Crystal record: FrRb2Ag3Bi2 (R-3m)

FrRb2Ag3Bi2 was modelled from FrRb2Ag3Sb2 (R-3m; itself a constructed crystal) by replacing Sb by Bi.

How was it computed?
We optimised the atoms and lattice with plane-wave HSE06 in our DFT code, keeping the symmetry. For comparison we relaxed it with r2SCAN (our DFT code), the machine-learned potential PET-MAD-S 1.6 and MS0 (VASP).

Computing times, on virtual CPUs of a shared AMD EPYC server
Method | k-points | One run
HSE06 (our DFT code) | 5×5×5 | 40 s on 8 CPUs
r2SCAN (our DFT code) | 5×5×5 | 56 s on 1 CPU
MS0 (VASP) | 5×5×5 | not given
MS2 (VASP) | 5×5×5 | not given
B1WC (VASP) | 3×3×3 | not given
PET-MAD-S 1.6 | n/a | under 1 s on 1 CPU
One run is the wall time to compute the 8-atom cell from scratch, at fixed geometry with those k-points, plus any analysis of its bands, orbitals and charges, which differs between methods. Semilocal runs correct the energies, forces and stresses of B1WC (VASP) for a coarse k-mesh, and a single run's time leaves them out.

Spin-orbit coupling is left out of the properties listed below, though the crystal holds Bi. MS0 is the first meta-GGA “made simple”. MS0 typically makes a semiconductor's gap 0.6 eV too narrow.

Where are the atoms?
data_FrRb2Ag3Bi2
_symmetry_space_group_name_H-M 'R-3m'
_symmetry_Int_Tables_number 166
_cell_length_a 6.642
_cell_length_b 6.642
_cell_length_c 23.672
_cell_angle_alpha 90
_cell_angle_beta 90
_cell_angle_gamma 120
loop_
_atom_site_label
_atom_site_fract_x
_atom_site_fract_y
_atom_site_fract_z
Rb1 0 0 0.4143
Ag1 0 0.5 0.5
Bi1 0 0 0.2527
Fr1 0 0 0

What does the calculation predict?
Property | HSE06 | r2SCAN | PET-MAD-S 1.6 | MS0
Band gap (eV) | 1.40 | 1.31 | n/a | 1.26
Formation energy (eV/atom) | −0.325 | −0.336 | −0.326 | −0.303
Volume per atom (Å³) | 37.68 | 36.58 | 37.07 | 36.86
Bulk modulus (GPa) | n/a | n/a | 17 | n/a
Harmonic-mean electron mass (m_e) | n/a | 0.292 | n/a | n/a
Harmonic-mean hole mass (m_e) | n/a | 0.57 | n/a | 0.53

In HSE06 the gap is indirect. All-electron PBEsol in the program FLEUR disagrees on the band gap, giving 0.85 eV.

What is known of its stability?
At 0 K, HSE06 finds no imaginary vibration at the zone centre.